Relaxed point defects in Ag2MgSnSe4 (I-42m)

Each is one defect in a periodic cell, named by the atoms that it adds and removes. Nearby atoms may have rearranged, and its site needn't be the most stable one. Unless it was free, the lattice is the bulk crystal's, which may come from another functional.

One interstitial H atom (Ag12HMg6Se24Sn6, charge +1), loosely relaxed in r2SCAN+rVV10:
49
Lattice="2.9529 -8.8586 -6.1863 2.9529 8.8586 -6.1863 8.8586 -2.9529 6.1863" pbc="T T T"
Ag 5.813 -2.926 -9.352
Ag 5.838 2.927 -9.342
Se 7.26 -4.386 -7.673
Se 4.424 -1.459 -7.681
Se 10.241 -1.413 -7.688
Se 7.343 1.484 -7.733
Se 4.39 4.423 -7.726
Sn 5.81 -5.883 -6.171
Mg 8.819 -2.955 -6.167
Mg 14.705 -2.959 -6.179
Sn 5.918 0.006 -6.218
Se 4.568 1.65 -4.76
Se 7.453 4.611 -4.795
Se 7.365 -7.287 -4.708
Se 4.395 -4.411 -4.652
Se 10.336 -4.42 -4.69
Se 7.309 -1.47 -4.677
Se 13.19 -1.497 -4.69
Se 10.37 1.51 -4.722
Se 4.42 7.385 -4.673
H 6.378 3.609 -4.383
Ag 5.906 -8.78 -3.172
Ag 8.943 -0.064 -3.244
Ag 8.897 -5.901 -3.074
Ag 5.84 -2.924 -3.052
Ag 3.03 0.308 -3.14
Ag 11.755 -2.945 -3.02
Ag 8.909 5.878 -2.736
Ag 5.557 2.501 -2.508
Se 4.344 -1.396 -1.558
Se 10.324 -7.395 -1.486
Se 7.399 -4.383 -1.545
Se 10.287 -1.449 -1.465
Se 1.402 1.512 -1.495
Se 10.399 4.25 -1.464
Se 7.504 1.298 -1.448
Mg 5.957 -5.94 -0.113
Sn 2.822 -2.844 -0.14
Sn 8.84 -8.863 -0.024
Mg 11.779 -5.87 0.026
Sn 8.825 -2.937 0.009
Mg 5.848 -0.014 0.041
Mg 11.729 0.068 0.028
Sn 8.82 2.92 0.047
Se 10.407 -4.252 1.521
Se 7.205 -1.651 1.521
Se 10.213 1.436 1.586
Ag 8.981 -5.874 2.934
Ag 8.66 -0.123 3.031

One interstitial H atom (Ag12HMg6Se24Sn6, charge -1), loosely relaxed in r2SCAN+rVV10:
49
Lattice="2.9529 -8.8586 -6.1863 2.9529 8.8586 -6.1863 8.8586 -2.9529 6.1863" pbc="T T T"
Ag 5.977 -2.945 -9.379
Se 7.384 -4.426 -7.695
Se 4.508 -1.525 -7.704
Se 7.361 1.456 -7.684
Se 4.44 4.446 -7.681
Se 10.278 -1.506 -7.569
Sn 5.802 -5.823 -6.239
Sn 5.927 -0.039 -6.183
Sn 11.814 -0.001 -6.161
Mg 8.81 -2.991 -6.075
Se 7.242 -7.291 -4.762
Se 10.415 -4.485 -4.69
Se 4.411 -4.365 -4.7
Se 13.343 -1.457 -4.722
Se 10.307 1.402 -4.664
Se 4.496 1.471 -4.701
Se 7.409 4.426 -4.72
Se 4.516 7.415 -4.725
Se 7.328 -1.485 -4.609
H 8.811 -8.942 -3.417
Ag 8.859 -5.945 -3.188
Ag 2.969 -0.01 -3.161
Ag 2.978 -5.866 -3.092
Ag 11.93 -2.997 -3.142
Ag 5.949 2.96 -3.083
Ag 5.958 -8.843 -3.041
Ag 5.976 -3.092 -2.98
Ag 8.965 -0.175 -3.012
Ag 8.795 5.776 -2.953
Se 7.442 1.437 -1.557
Se 1.487 1.497 -1.584
Se 7.498 -4.528 -1.487
Se 10.44 -1.639 -1.499
Se 4.427 -1.507 -1.549
Se 10.4 4.343 -1.52
Se 10.298 -7.332 -1.433
Mg 11.822 -0.077 -0.069
Mg 0.033 0.007 -0.055
Mg 5.765 0.13 -0.099
Mg 5.962 -5.92 -0.049
Mg 11.777 -5.828 0.02
Sn 2.988 -2.961 -0.025
Sn 8.882 2.909 -0.035
Sn 8.676 -2.775 0.169
Se 10.339 -4.396 1.471
Se 10.368 1.456 1.458
Se 6.79 -0.967 1.945
Ag 8.918 -5.943 2.965
Ag 8.883 0.104 3.113

One interstitial H atom (Ag12HMg6Se24Sn6, atomic moments summing to 0.7 μB), loosely relaxed in r2SCAN+rVV10:
49
Lattice="2.9529 -8.8586 -6.1863 2.9529 8.8586 -6.1863 8.8586 -2.9529 6.1863" pbc="T T T"
Ag 5.834 -2.907 -9.355
Ag 5.823 2.941 -9.332
Se 4.299 4.38 -7.789
Se 7.26 -4.392 -7.683
Se 4.401 -1.476 -7.656
Se 10.245 -1.406 -7.697
Se 7.336 1.485 -7.741
Sn 5.814 -5.884 -6.171
Mg 8.825 -2.952 -6.195
Mg 14.712 -2.936 -6.185
Sn 5.909 0.011 -6.23
Sn 11.784 -0.01 -6.187
Se 4.558 1.676 -4.805
Se 7.368 -7.286 -4.702
Se 10.339 -4.411 -4.701
Se 7.314 -1.472 -4.705
Se 13.203 -1.511 -4.698
Se 10.345 1.51 -4.73
Se 7.604 4.489 -4.705
Se 4.348 7.462 -4.666
Se 4.404 -4.417 -4.639
H 6.502 3.521 -4.312
Ag 5.89 -8.794 -3.182
Ag 8.913 -0.05 -3.237
Ag 3.063 0.327 -3.15
Ag 8.897 -5.883 -3.08
Ag 5.829 -2.897 -3.04
Ag 11.768 -2.947 -3.025
Ag 8.882 5.839 -2.722
Ag 5.541 2.473 -2.527
Se 4.383 -1.32 -1.581
Se 10.312 -7.38 -1.466
Se 7.378 -4.394 -1.547
Se 10.258 -1.468 -1.482
Se 1.406 1.53 -1.512
Se 10.431 4.26 -1.451
Se 7.504 1.32 -1.428
Mg 5.945 -5.962 -0.106
Sn 2.842 -2.886 -0.111
Sn 8.797 -2.94 0.007
Mg 5.853 -0.016 0.036
Mg 11.705 0.073 -0.028
Sn 8.848 2.936 0.044
Mg 11.76 -5.873 0.063
Se 10.395 -4.228 1.529
Se 7.201 -1.645 1.539
Se 10.225 1.437 1.582
Ag 8.976 -5.872 2.911
Ag 8.651 -0.093 3.039
